Relaxed structures from a DFT study of the bcc W(110) / 7 C atoms per nm² / fcc Cu(111) junction

They can include metastable forms and reference structures, such as a clean host or a free molecule. Learned potentials proposed many of the starting structures, and made any amorphous part.

The stack (C7Cu89W69), relaxed in r2SCAN under constraints:
165
Lattice="8.8609 0 0 -2.2152 11.2346 0 0 0 33" pbc="T T F"
W 2.215 0 6.5
W 6.646 0 6.5
W 0 1.605 6.5
W 4.43 1.605 6.5
W 2.215 3.21 6.5
W 6.646 3.21 6.5
W 0 4.815 6.5
W 4.43 4.815 6.5
W 2.215 6.42 6.5
W 6.646 6.42 6.5
W 0 8.025 6.5
W 4.43 8.025 6.5
W 2.215 9.63 6.5
W 6.646 9.63 6.5
W 0 0 8.741
W 4.43 0 8.741
W 2.215 1.605 8.741
W 6.646 1.605 8.741
W 0 3.21 8.741
W 4.43 3.21 8.741
W 2.215 4.815 8.741
W 6.646 4.815 8.741
W 0 6.42 8.741
W 4.43 6.42 8.741
W 2.215 8.025 8.741
W 6.646 8.025 8.741
W 0 9.63 8.741
W 4.43 9.63 8.741
W 6.657 6.422 10.947
W 2.211 0.001 10.989
W 6.64 -0.001 11.007
W 0.003 1.604 11.003
W 4.428 1.598 11.003
W 2.224 3.197 10.977
W 6.643 3.198 10.995
W 0.008 4.81 10.97
W 4.434 4.804 10.968
W 2.215 6.428 10.968
W -0.001 8.037 10.984
W 4.427 8.038 10.971
W 2.21 9.632 11.009
W 6.639 9.64 10.982
W 2.27 4.83 13.147
W 4.531 6.429 13.135
W 8.828 0.004 13.249
W 2.202 1.612 13.238
W 6.637 1.6 13.237
W 6.63 4.82 13.152
W -0.034 6.398 13.192
W 6.653 8.051 13.204
W -0.011 9.663 13.225
W 4.427 0.02 13.272
W 0.003 3.239 13.258
W 4.45 3.189 13.303
W 2.188 7.973 13.258
W 4.402 9.576 13.254
C 3 6.317 14.551
C -0.617 4.944 14.802
W 4.313 4.834 15.423
W 6.725 6.469 15.405
W 0.01 8.202 15.446
W 2.148 0.089 15.507
W -0.208 1.541 15.453
W 2.129 3.137 15.463
C 0.111 3.807 15.476
W 6.599 9.546 15.49
W 2.126 9.764 15.515
W 4.409 10.975 15.502
W 4.713 1.684 15.614
W 6.738 3.576 15.556
W 1.29 5.827 15.572
W 4.011 7.848 15.59
C 6.72 1.648 16.362
C 1.869 7.822 16.406
C 2.905 1.645 16.634
C 5.861 7.935 16.57
Cu 1.102 1.65 17.805
Cu 5.39 4.091 17.811
Cu 0.847 4.155 17.753
Cu 7.504 5.346 17.804
Cu 3.029 5.384 17.752
Cu 5.201 6.547 17.795
Cu -1.386 7.885 17.798
Cu -1.257 10.397 17.813
Cu 7.681 0.427 17.86
Cu 7.563 2.817 17.945
Cu 0.87 9.17 17.859
Cu 5.237 9.238 17.864
Cu 3.184 10.5 17.885
Cu 3.281 0.344 17.993
Cu 3.246 2.997 17.966
Cu 0.789 6.68 17.959
Cu 3.05 7.91 18.024
Cu 0.18 0.418 19.925
Cu 0.165 2.878 19.907
Cu 6.787 4.13 19.924
Cu 2.327 4.157 19.927
Cu 0.113 5.374 19.913
Cu 4.535 5.359 19.873
Cu 6.761 6.635 19.904
Cu 4.575 7.878 19.95
Cu 6.787 9.155 19.912
Cu 4.614 0.414 20.012
Cu 6.79 1.629 19.965
Cu 2.406 1.667 19.98
Cu 4.614 2.884 19.968
Cu 2.331 6.638 19.982
Cu 0.102 7.914 19.952
Cu 2.339 9.181 19.97
Cu 0.146 10.404 19.96
Cu 4.592 10.401 19.951
Cu 1.596 0.411 22.014
Cu 6.039 0.4 22.03
Cu 3.816 1.656 22.038
Cu 8.249 1.651 22.008
Cu 1.586 2.905 22.008
Cu 6.032 2.904 22.013
Cu -0.621 4.147 21.995
Cu 3.8 4.154 21.999
Cu 1.581 5.395 22.006
Cu 6.013 5.397 21.978
Cu -0.629 6.638 21.995
Cu 3.812 6.636 22.004
Cu 1.585 7.897 22.014
Cu 6.03 7.896 21.996
Cu -0.627 9.147 22.01
Cu 3.813 9.139 22.01
Cu 1.591 10.389 22.035
Cu 6.037 10.39 22.006
Cu 3.043 0.412 24.067
Cu 7.474 0.412 24.067
Cu 0.828 1.66 24.067
Cu 5.258 1.66 24.067
Cu 3.043 2.909 24.067
Cu 7.474 2.909 24.067
Cu 0.828 4.157 24.067
Cu 5.258 4.157 24.067
Cu 3.043 5.405 24.067
Cu 7.474 5.405 24.067
Cu 0.828 6.653 24.067
Cu 5.258 6.653 24.067
Cu -1.387 7.902 24.067
Cu 3.043 7.902 24.067
Cu 0.828 9.15 24.067
Cu 5.258 9.15 24.067
Cu -1.387 10.398 24.067
Cu 3.043 10.398 24.067
Cu 0.061 0.412 26.132
Cu 4.492 0.412 26.132
Cu 2.276 1.66 26.132
Cu 6.707 1.66 26.132
Cu 0.061 2.909 26.132
Cu 4.492 2.909 26.132
Cu 2.276 4.157 26.132
Cu 6.707 4.157 26.132
Cu 0.061 5.405 26.132
Cu 4.492 5.405 26.132
Cu 2.276 6.653 26.132
Cu 6.707 6.653 26.132
Cu 0.061 7.902 26.132
Cu 4.492 7.902 26.132
Cu 2.276 9.15 26.132
Cu 6.707 9.15 26.132
Cu 0.061 10.398 26.132
Cu 4.492 10.398 26.132

The stack (C7Cu90W69), relaxed in r2SCAN under constraints:
166
Lattice="8.8609 0 0 -2.2152 11.2346 0 0 0 33" pbc="T T F"
W 2.215 0 6.5
W 6.646 0 6.5
W 0 1.605 6.5
W 4.43 1.605 6.5
W 2.215 3.21 6.5
W 6.646 3.21 6.5
W 0 4.815 6.5
W 4.43 4.815 6.5
W 2.215 6.42 6.5
W 6.646 6.42 6.5
W 0 8.025 6.5
W 4.43 8.025 6.5
W 2.215 9.63 6.5
W 6.646 9.63 6.5
W 0 0 8.741
W 4.43 0 8.741
W 2.215 1.605 8.741
W 6.646 1.605 8.741
W 0 3.21 8.741
W 4.43 3.21 8.741
W 2.215 4.815 8.741
W 6.646 4.815 8.741
W 0 6.42 8.741
W 4.43 6.42 8.741
W 2.215 8.025 8.741
W 6.646 8.025 8.741
W 0 9.63 8.741
W 4.43 9.63 8.741
W 2.212 0 10.981
W 0.002 1.601 10.993
W 4.431 1.606 10.989
W 2.22 3.201 10.97
W 6.647 3.207 10.992
W 0.005 4.812 10.966
W 4.439 4.812 10.974
W 2.219 6.426 10.979
W 6.645 6.423 10.977
W -0.003 8.03 10.986
W 4.429 8.021 10.987
W 2.211 9.632 10.989
W 6.643 9.629 10.982
W 4.432 11.232 10.991
W 2.266 4.793 13.142
W 4.432 0.039 13.232
W 2.21 1.608 13.221
W 6.643 1.603 13.225
W 0.004 3.233 13.24
W 6.625 4.831 13.165
W 0.024 6.394 13.226
W 2.205 8.024 13.212
W 6.637 8.03 13.218
W -0.003 9.643 13.222
W 4.412 9.591 13.229
W 6.625 11.228 13.234
W 4.453 3.205 13.274
W 4.421 6.416 13.264
C -0.588 4.85 14.971
W 2.124 3.181 15.436
C 0.062 3.607 15.446
C -0.018 6.086 15.443
W 2.096 6.123 15.43
W 6.7 6.445 15.433
W 0.126 8.155 15.429
W 2.132 0.087 15.482
W -0.21 1.499 15.451
W 6.704 3.462 15.477
W 4.408 4.8 15.481
W 4.135 7.958 15.54
W 6.67 9.534 15.491
W 2.149 9.879 15.469
W 4.444 10.979 15.476
W 4.658 1.636 15.579
C 2.082 8 16.334
C 6.697 1.599 16.413
C 2.815 1.67 16.611
C 5.943 7.92 16.601
Cu 1.021 4.185 17.749
Cu 1.176 1.657 17.837
Cu 5.515 4.143 17.85
Cu 3.166 5.372 17.819
Cu -1.285 7.904 17.822
Cu -1.156 10.401 17.827
Cu 3.388 0.336 17.918
Cu 7.796 0.41 17.877
Cu 7.763 2.877 17.939
Cu 3.384 2.977 17.921
Cu 7.604 5.366 17.889
Cu 0.916 6.648 17.868
Cu 5.318 6.561 17.85
Cu 0.957 9.145 17.851
Cu 5.353 9.223 17.903
Cu 3.261 10.389 17.908
Cu 3.148 7.861 18.022
Cu 5.575 1.653 18.083
Cu 0.316 0.418 19.949
Cu 0.317 2.893 19.932
Cu 2.467 4.144 19.949
Cu 0.246 5.376 19.905
Cu 4.656 5.382 19.927
Cu 6.872 6.645 19.942
Cu 0.219 7.89 19.923
Cu 6.9 9.162 19.944
Cu 4.719 0.403 20.033
Cu 6.978 1.649 20.049
Cu 2.533 1.654 19.983
Cu 4.72 2.909 20.019
Cu 6.916 4.136 19.967
Cu 2.435 6.626 19.992
Cu 4.673 7.891 19.973
Cu 2.451 9.156 19.99
Cu 0.273 10.392 19.954
Cu 4.706 10.409 19.972
Cu 1.731 0.402 22.03
Cu 8.394 1.655 22.05
Cu 1.724 2.901 22.03
Cu -0.49 4.147 22.016
Cu 3.925 4.16 22.034
Cu 1.702 5.393 22.025
Cu 6.138 5.4 22.012
Cu -0.503 6.636 22.009
Cu 3.926 6.645 22.033
Cu 1.7 7.893 22.029
Cu 6.148 7.9 22.022
Cu -0.499 9.139 22.018
Cu 3.933 9.147 22.034
Cu 6.16 10.397 22.028
Cu 6.161 0.403 22.058
Cu 3.939 1.657 22.066
Cu 6.158 2.91 22.054
Cu 1.717 10.388 22.05
Cu 3.17 0.415 24.092
Cu 7.6 0.415 24.092
Cu 0.955 1.664 24.092
Cu 5.385 1.664 24.092
Cu 3.17 2.912 24.092
Cu 7.6 2.912 24.092
Cu 0.955 4.16 24.092
Cu 5.385 4.16 24.092
Cu 3.17 5.408 24.092
Cu 7.6 5.408 24.092
Cu 0.955 6.657 24.092
Cu 5.385 6.657 24.092
Cu -1.26 7.905 24.092
Cu 3.17 7.905 24.092
Cu 0.955 9.153 24.092
Cu 5.385 9.153 24.092
Cu -1.26 10.402 24.092
Cu 3.17 10.402 24.092
Cu 0.188 0.415 26.157
Cu 4.618 0.415 26.157
Cu 2.403 1.664 26.157
Cu 6.834 1.664 26.157
Cu 0.188 2.912 26.157
Cu 4.618 2.912 26.157
Cu 2.403 4.16 26.157
Cu 6.834 4.16 26.157
Cu 0.188 5.408 26.157
Cu 4.618 5.408 26.157
Cu 2.403 6.657 26.157
Cu 6.834 6.657 26.157
Cu 0.188 7.905 26.157
Cu 4.618 7.905 26.157
Cu 2.403 9.153 26.157
Cu 6.834 9.153 26.157
Cu 0.188 10.402 26.157
Cu 4.618 10.402 26.157

One of the parted halves (C7W69), relaxed in r2SCAN with the first 28 atoms held:
76
Lattice="8.8609 0 0 -2.2152 11.2346 0 0 0 33" pbc="T T F"
W 2.215 0 6.5
W 6.646 0 6.5
W 0 1.605 6.5
W 4.43 1.605 6.5
W 2.215 3.21 6.5
W 6.646 3.21 6.5
W 0 4.815 6.5
W 4.43 4.815 6.5
W 2.215 6.42 6.5
W 6.646 6.42 6.5
W 0 8.025 6.5
W 4.43 8.025 6.5
W 2.215 9.63 6.5
W 6.646 9.63 6.5
W 0 0 8.741
W 4.43 0 8.741
W 2.215 1.605 8.741
W 6.646 1.605 8.741
W 0 3.21 8.741
W 4.43 3.21 8.741
W 2.215 4.815 8.741
W 6.646 4.815 8.741
W 0 6.42 8.741
W 4.43 6.42 8.741
W 2.215 8.025 8.741
W 6.646 8.025 8.741
W 0 9.63 8.741
W 4.43 9.63 8.741
W 6.641 9.625 10.939
W 2.225 0.007 10.969
W 0 1.619 10.97
W 4.441 1.589 10.988
W 2.224 3.194 11.003
W 6.639 3.224 10.993
W 0.003 4.801 10.982
W 4.425 4.819 11.018
W 2.217 6.424 10.996
W 6.636 6.407 10.988
W 0 8.032 10.96
W 4.419 8.011 10.994
W 2.227 9.624 10.99
W 4.434 11.224 10.957
W 0 6.407 13.144
W -2.197 11.215 13.145
W 4.436 0.001 13.229
W 2.221 1.607 13.223
W 6.663 1.603 13.181
W -0.002 3.221 13.235
W 2.214 4.818 13.247
W 6.64 8.029 13.182
W -0.018 9.64 13.171
W 4.459 9.623 13.233
W 4.432 3.188 13.261
W 6.626 4.839 13.273
W 4.404 6.454 13.284
W 2.193 8.068 13.271
W -0.12 7.845 15.332
W 6.789 0.101 15.389
W 0.292 1.23 15.432
W 6.832 2.899 15.426
W 2.13 3.268 15.438
W -0.271 5.151 15.435
W 2.247 6.279 15.435
W 4.374 1.552 15.461
W 4.528 4.596 15.455
W 6.2 6.944 15.528
W 6.805 9.719 15.493
W 3.734 8.731 15.614
W 0.983 10.248 15.648
C 0.033 3.196 15.713
C 6.56 4.932 15.717
C 4.226 6.675 15.814
C 1.776 8.268 15.797
C 2.363 1.064 16.079
C 2.871 10.774 16.144
C -0.704 11.152 16.404

One of the parted halves (C7W69), relaxed in r2SCAN with the first 28 atoms held:
76
Lattice="8.8609 0 0 -2.2152 11.2346 0 0 0 33" pbc="T T F"
W 2.215 0 6.5
W 6.646 0 6.5
W 0 1.605 6.5
W 4.43 1.605 6.5
W 2.215 3.21 6.5
W 6.646 3.21 6.5
W 0 4.815 6.5
W 4.43 4.815 6.5
W 2.215 6.42 6.5
W 6.646 6.42 6.5
W 0 8.025 6.5
W 4.43 8.025 6.5
W 2.215 9.63 6.5
W 6.646 9.63 6.5
W 0 0 8.741
W 4.43 0 8.741
W 2.215 1.605 8.741
W 6.646 1.605 8.741
W 0 3.21 8.741
W 4.43 3.21 8.741
W 2.215 4.815 8.741
W 6.646 4.815 8.741
W 0 6.42 8.741
W 4.43 6.42 8.741
W 2.215 8.025 8.741
W 6.646 8.025 8.741
W 0 9.63 8.741
W 4.43 9.63 8.741
W 6.643 9.629 10.939
W 4.431 11.229 10.949
W 2.228 0.013 10.979
W 0.007 1.622 10.985
W 4.436 1.593 10.982
W 2.222 3.202 10.999
W 6.645 3.218 10.993
W 0.001 4.798 10.996
W 4.423 4.826 11.001
W 2.211 6.436 10.996
W 6.636 6.403 10.988
W -0.008 8.026 10.951
W 4.423 8.012 10.985
W 2.216 9.629 10.987
W 6.661 1.613 13.188
W 4.436 3.209 13.222
W 2.212 4.808 13.237
W -0.011 6.425 13.183
W 2.177 8.05 13.232
W 6.647 8.025 13.178
W -0.02 9.638 13.175
W 4.454 9.617 13.193
W 2.272 11.209 13.239
W 6.643 11.222 13.152
W 2.252 1.563 13.266
W 0.016 3.196 13.266
W 6.626 4.836 13.281
W 4.385 6.474 13.283
W 6.766 0.053 15.423
W 4.405 1.722 15.43
W 4.552 4.581 15.447
W -0.242 5.127 15.449
W 2.221 6.316 15.437
W -0.082 7.894 15.419
W 0.459 1.113 15.451
W 6.91 2.849 15.47
W 2.096 3.407 15.459
W 6.253 6.875 15.502
W 6.72 9.633 15.473
W 0.667 10.528 15.539
C 2.605 10.906 15.543
W 3.769 8.634 15.633
C 0.069 3.11 15.737
C 6.591 4.884 15.694
C 4.246 6.641 15.734
C 2.437 1.337 15.789
C 1.771 8.377 15.917
C 5.154 9.633 16.657

One of the parted halves (Cu89), relaxed in r2SCAN with the first 36 atoms held:
89
Lattice="8.8609 0 0 -2.2152 11.2346 0 0 0 33" pbc="T T F"
Cu 3.442 0.653 24.018
Cu 7.872 0.653 24.018
Cu 1.226 1.901 24.018
Cu 5.657 1.901 24.018
Cu 3.442 3.15 24.018
Cu 7.872 3.15 24.018
Cu 1.226 4.398 24.018
Cu 5.657 4.398 24.018
Cu -0.989 5.646 24.018
Cu 3.442 5.646 24.018
Cu 1.226 6.895 24.018
Cu 5.657 6.895 24.018
Cu -0.989 8.143 24.018
Cu 3.442 8.143 24.018
Cu 1.226 9.391 24.018
Cu 5.657 9.391 24.018
Cu -0.989 10.639 24.018
Cu 3.442 10.639 24.018
Cu 1.993 0.653 26.083
Cu 6.424 0.653 26.083
Cu -0.222 1.901 26.083
Cu 4.208 1.901 26.083
Cu 1.993 3.15 26.083
Cu 6.424 3.15 26.083
Cu -0.222 4.398 26.083
Cu 4.208 4.398 26.083
Cu 1.993 5.646 26.083
Cu 6.424 5.646 26.083
Cu -0.222 6.895 26.083
Cu 4.208 6.895 26.083
Cu 1.993 8.143 26.083
Cu 6.424 8.143 26.083
Cu -0.222 9.391 26.083
Cu 4.208 9.391 26.083
Cu 1.993 10.639 26.083
Cu 6.424 10.639 26.083
Cu 3.363 0.65 17.865
Cu 7.79 0.645 17.868
Cu 1.148 1.9 17.868
Cu 5.577 1.896 17.864
Cu 3.364 3.144 17.865
Cu 7.792 3.141 17.868
Cu 1.147 4.393 17.867
Cu 5.574 4.393 17.865
Cu -1.07 5.63 17.863
Cu 3.358 5.638 17.895
Cu 1.114 6.878 17.893
Cu 5.607 6.879 17.894
Cu -1.069 8.138 17.867
Cu 1.112 9.399 17.892
Cu 5.606 9.393 17.895
Cu -1.071 10.645 17.862
Cu 3.359 10.636 17.896
Cu 6.345 0.646 19.911
Cu 1.913 0.652 19.91
Cu -0.302 1.901 19.908
Cu 4.125 1.903 19.91
Cu 6.341 3.144 19.907
Cu 1.912 3.15 19.91
Cu -0.305 4.397 19.91
Cu 4.13 4.405 19.911
Cu 6.343 5.643 19.913
Cu 1.917 5.655 19.905
Cu -0.301 6.897 19.917
Cu 4.12 6.914 19.872
Cu 1.944 8.143 19.858
Cu 6.334 8.141 19.908
Cu -0.302 9.387 19.917
Cu 4.122 9.374 19.876
Cu 1.916 10.63 19.905
Cu 6.345 10.64 19.914
Cu 0.462 0.654 21.965
Cu 4.891 0.654 21.962
Cu 2.676 1.903 21.965
Cu 7.106 1.901 21.963
Cu 0.46 3.149 21.965
Cu 4.892 3.155 21.965
Cu 2.676 4.401 21.963
Cu 7.106 4.398 21.965
Cu 0.464 5.646 21.965
Cu 4.89 5.652 21.962
Cu 2.679 6.898 21.953
Cu 7.109 6.896 21.963
Cu 0.472 8.145 21.959
Cu 4.889 8.143 21.958
Cu -1.752 9.39 21.964
Cu 2.679 9.389 21.954
Cu 0.464 10.642 21.963
Cu 4.891 10.636 21.962

One of the parted halves (C7Cu2W69), relaxed in r2SCAN with the first 28 atoms held:
78
Lattice="8.8609 0 0 -2.2152 11.2346 0 0 0 33" pbc="T T F"
W 2.215 0 6.5
W 6.646 0 6.5
W 0 1.605 6.5
W 4.43 1.605 6.5
W 2.215 3.21 6.5
W 6.646 3.21 6.5
W 0 4.815 6.5
W 4.43 4.815 6.5
W 2.215 6.42 6.5
W 6.646 6.42 6.5
W 0 8.025 6.5
W 4.43 8.025 6.5
W 2.215 9.63 6.5
W 6.646 9.63 6.5
W 0 0 8.741
W 4.43 0 8.741
W 2.215 1.605 8.741
W 6.646 1.605 8.741
W 0 3.21 8.741
W 4.43 3.21 8.741
W 2.215 4.815 8.741
W 6.646 4.815 8.741
W 0 6.42 8.741
W 4.43 6.42 8.741
W 2.215 8.025 8.741
W 6.646 8.025 8.741
W 0 9.63 8.741
W 4.43 9.63 8.741
W 6.639 9.621 10.928
W 4.433 11.231 10.947
W 2.231 0.01 10.965
W 0.004 1.626 10.982
W 4.442 1.596 10.977
W 2.217 3.204 10.998
W 6.649 3.219 11.005
W 0.003 4.802 10.999
W 4.422 4.823 11.005
W 2.214 6.429 10.999
W 6.635 6.403 11.002
W -0.008 8.025 10.963
W 4.424 8.007 10.993
W 2.213 9.624 10.975
W 0.003 0.001 13.107
W -0.029 9.638 13.145
W 6.66 1.624 13.224
W 4.433 3.216 13.205
W 2.208 4.817 13.244
W -0.009 6.416 13.193
W 6.638 8.001 13.217
W 4.45 9.633 13.156
W 2.264 11.222 13.213
W 2.263 1.568 13.257
W 0.013 3.188 13.289
W 6.642 4.812 13.288
W 4.403 6.458 13.299
W 2.164 8.069 13.265
W 6.738 9.691 15.313
W 0.518 1.086 15.437
W 2.129 3.374 15.438
W 4.562 4.56 15.414
W -0.224 5.107 15.432
W 2.228 6.324 15.438
W 0.946 10.447 15.417
W 4.575 11.18 15.402
W 4.431 1.68 15.482
W -0.084 7.906 15.481
W 6.95 2.791 15.641
W 3.799 8.624 15.556
C 6.604 4.824 15.698
W 6.243 6.845 15.655
C 2.47 1.263 15.767
C 0.104 3.083 15.757
C 4.244 6.603 15.764
C 1.833 8.453 15.814
C 5.999 1.343 16.725
C 7.126 8.319 16.753
Cu 3.013 10.7 17.194
Cu 5.422 9.23 17.408

One of the parted halves (Cu87), relaxed in r2SCAN with the first 36 atoms held:
87
Lattice="8.8609 0 0 -2.2152 11.2346 0 0 0 33" pbc="T T F"
Cu 3.442 0.653 24.018
Cu 7.872 0.653 24.018
Cu 1.226 1.901 24.018
Cu 5.657 1.901 24.018
Cu 3.442 3.15 24.018
Cu 7.872 3.15 24.018
Cu 1.226 4.398 24.018
Cu 5.657 4.398 24.018
Cu -0.989 5.646 24.018
Cu 3.442 5.646 24.018
Cu 1.226 6.895 24.018
Cu 5.657 6.895 24.018
Cu -0.989 8.143 24.018
Cu 3.442 8.143 24.018
Cu 1.226 9.391 24.018
Cu 5.657 9.391 24.018
Cu -0.989 10.639 24.018
Cu 3.442 10.639 24.018
Cu 1.993 0.653 26.083
Cu 6.424 0.653 26.083
Cu -0.222 1.901 26.083
Cu 4.208 1.901 26.083
Cu 1.993 3.15 26.083
Cu 6.424 3.15 26.083
Cu -0.222 4.398 26.083
Cu 4.208 4.398 26.083
Cu 1.993 5.646 26.083
Cu 6.424 5.646 26.083
Cu -0.222 6.895 26.083
Cu 4.208 6.895 26.083
Cu 1.993 8.143 26.083
Cu 6.424 8.143 26.083
Cu -0.222 9.391 26.083
Cu 4.208 9.391 26.083
Cu 1.993 10.639 26.083
Cu 6.424 10.639 26.083
Cu 3.338 0.672 17.902
Cu 7.835 0.702 17.929
Cu 1.154 1.919 17.873
Cu 5.577 1.904 17.908
Cu 3.369 3.153 17.871
Cu 7.795 3.157 17.875
Cu 1.154 4.402 17.877
Cu 5.578 4.389 17.871
Cu -1.063 5.637 17.87
Cu 3.362 5.643 17.91
Cu 5.618 6.846 17.928
Cu 1.121 6.881 17.905
Cu -1.064 8.128 17.906
Cu 1.058 9.394 17.924
Cu -1.064 10.66 17.908
Cu 4.133 9.396 19.842
Cu 6.337 0.627 19.883
Cu 1.912 0.656 19.931
Cu -0.299 1.899 19.927
Cu 4.131 1.896 19.911
Cu 6.346 3.148 19.922
Cu 1.914 3.157 19.92
Cu -0.3 4.401 19.918
Cu 4.13 4.408 19.923
Cu 1.917 5.666 19.914
Cu 6.343 5.654 19.925
Cu -0.304 6.902 19.931
Cu 4.119 6.931 19.882
Cu 1.95 8.157 19.867
Cu 6.318 8.171 19.881
Cu -0.313 9.396 19.928
Cu 1.951 10.636 19.866
Cu 6.32 10.62 19.884
Cu 4.89 8.152 21.949
Cu 2.684 9.397 21.942
Cu 4.891 10.639 21.949
Cu 0.461 0.65 21.968
Cu 4.893 0.657 21.959
Cu 2.678 1.906 21.968
Cu 7.104 1.9 21.966
Cu 0.458 3.148 21.969
Cu 4.888 3.154 21.966
Cu 2.672 4.406 21.967
Cu 7.104 4.404 21.968
Cu 0.462 5.649 21.969
Cu 4.888 5.658 21.968
Cu 2.678 6.903 21.962
Cu 7.106 6.904 21.968
Cu 0.472 8.149 21.963
Cu -1.752 9.394 21.962
Cu 0.472 10.643 21.963

One of the parted halves (C6W69), relaxed in r2SCAN with the first 28 atoms held:
75
Lattice="8.8609 0 0 -2.2152 11.2346 0 0 0 33" pbc="T T F"
W 2.215 0 6.5
W 6.646 0 6.5
W 0 1.605 6.5
W 4.43 1.605 6.5
W 2.215 3.21 6.5
W 6.646 3.21 6.5
W 0 4.815 6.5
W 4.43 4.815 6.5
W 2.215 6.42 6.5
W 6.646 6.42 6.5
W 0 8.025 6.5
W 4.43 8.025 6.5
W 2.215 9.63 6.5
W 6.646 9.63 6.5
W 0 0 8.741
W 4.43 0 8.741
W 2.215 1.605 8.741
W 6.646 1.605 8.741
W 0 3.21 8.741
W 4.43 3.21 8.741
W 2.215 4.815 8.741
W 6.646 4.815 8.741
W 0 6.42 8.741
W 4.43 6.42 8.741
W 2.215 8.025 8.741
W 6.646 8.025 8.741
W 0 9.63 8.741
W 4.43 9.63 8.741
W -0.007 8.031 10.949
W 6.645 9.63 10.938
W 4.437 11.228 10.949
W 2.226 0.016 10.979
W 0.009 1.621 10.986
W 4.435 1.591 10.992
W 2.223 3.201 11.005
W 6.643 3.223 10.993
W 0.001 4.802 10.993
W 4.422 4.824 11.005
W 2.21 6.433 10.992
W 6.636 6.403 10.986
W 4.418 8.009 10.979
W 2.215 9.63 10.984
W 6.657 1.606 13.176
W 4.432 3.208 13.24
W 2.212 4.817 13.24
W -0.014 6.419 13.176
W 6.641 8.032 13.167
W 2.175 8.05 13.238
W -0.019 9.643 13.177
W 4.447 9.616 13.177
W -2.213 11.227 13.168
W 2.253 11.208 13.239
W 2.24 1.561 13.278
W 0.018 3.192 13.272
W 6.626 4.833 13.272
W 4.404 6.464 13.278
W 6.789 0.089 15.383
W 4.428 1.662 15.431
W 6.901 2.875 15.444
W -0.259 5.15 15.444
W 2.215 6.362 15.431
W -0.147 7.935 15.382
W 6.644 9.63 15.392
W 0.451 1.102 15.524
W 2.106 3.403 15.45
W 4.536 4.622 15.45
W 6.191 6.923 15.524
W 3.722 8.74 15.564
W 0.706 10.519 15.564
C 0.065 3.114 15.71
C 6.577 4.91 15.711
C 2.431 1.326 15.789
C 4.212 6.698 15.79
C 1.742 8.401 15.801
C 2.685 10.858 15.803

One of the parted halves (CCu89), relaxed in r2SCAN with the first 36 atoms held:
90
Lattice="8.8609 0 0 -2.2152 11.2346 0 0 0 33" pbc="T T F"
Cu 3.442 0.653 24.018
Cu 7.872 0.653 24.018
Cu 1.226 1.901 24.018
Cu 5.657 1.901 24.018
Cu 3.442 3.15 24.018
Cu 7.872 3.15 24.018
Cu 1.226 4.398 24.018
Cu 5.657 4.398 24.018
Cu -0.989 5.646 24.018
Cu 3.442 5.646 24.018
Cu 1.226 6.895 24.018
Cu 5.657 6.895 24.018
Cu -0.989 8.143 24.018
Cu 3.442 8.143 24.018
Cu 1.226 9.391 24.018
Cu 5.657 9.391 24.018
Cu -0.989 10.639 24.018
Cu 3.442 10.639 24.018
Cu 1.993 0.653 26.083
Cu 6.424 0.653 26.083
Cu -0.222 1.901 26.083
Cu 4.208 1.901 26.083
Cu 1.993 3.15 26.083
Cu 6.424 3.15 26.083
Cu -0.222 4.398 26.083
Cu 4.208 4.398 26.083
Cu 1.993 5.646 26.083
Cu 6.424 5.646 26.083
Cu -0.222 6.895 26.083
Cu 4.208 6.895 26.083
Cu 1.993 8.143 26.083
Cu 6.424 8.143 26.083
Cu -0.222 9.391 26.083
Cu 4.208 9.391 26.083
Cu 1.993 10.639 26.083
Cu 6.424 10.639 26.083
Cu 7.737 5.627 17.849
Cu 5.516 6.928 17.832
Cu 5.717 9.42 17.833
Cu 3.414 0.604 17.863
Cu 7.801 0.637 17.86
Cu 5.584 1.81 17.863
Cu 1.155 1.887 17.863
Cu 3.364 3.123 17.861
Cu 7.774 3.127 17.859
Cu 1.126 4.375 17.861
Cu 5.553 4.377 17.857
Cu 3.314 5.623 17.864
Cu 1.074 6.843 17.869
Cu -1.064 8.115 17.852
Cu 1.065 9.361 17.852
Cu 3.377 10.258 17.901
Cu -1.035 10.655 17.85
C 4.193 8.349 18.302
Cu 4.087 6.94 19.833
Cu 1.928 8.154 19.829
Cu 6.345 0.619 19.887
Cu 1.922 0.661 19.905
Cu -0.305 1.905 19.9
Cu 4.127 1.903 19.897
Cu 1.908 3.149 19.905
Cu 6.323 3.128 19.891
Cu -0.324 4.391 19.9
Cu 4.118 4.417 19.9
Cu 1.892 5.645 19.902
Cu 6.326 5.647 19.884
Cu -0.3 6.891 19.907
Cu 6.375 8.134 19.938
Cu -0.295 9.389 19.905
Cu 1.911 10.636 19.901
Cu 6.368 10.649 19.912
Cu 4.17 9.382 20.004
Cu 4.879 5.659 21.94
Cu 2.673 6.9 21.943
Cu 0.473 8.147 21.946
Cu 0.463 0.661 21.961
Cu 4.894 0.656 21.954
Cu 2.679 1.908 21.961
Cu 7.105 1.905 21.955
Cu 0.459 3.155 21.961
Cu 4.888 3.155 21.956
Cu 2.673 4.404 21.961
Cu 7.093 4.4 21.952
Cu 0.457 5.644 21.964
Cu 7.112 6.889 21.964
Cu 4.898 8.132 21.992
Cu -1.749 9.393 21.971
Cu 2.667 9.394 21.97
Cu 0.462 10.645 21.961
Cu 4.897 10.652 21.98
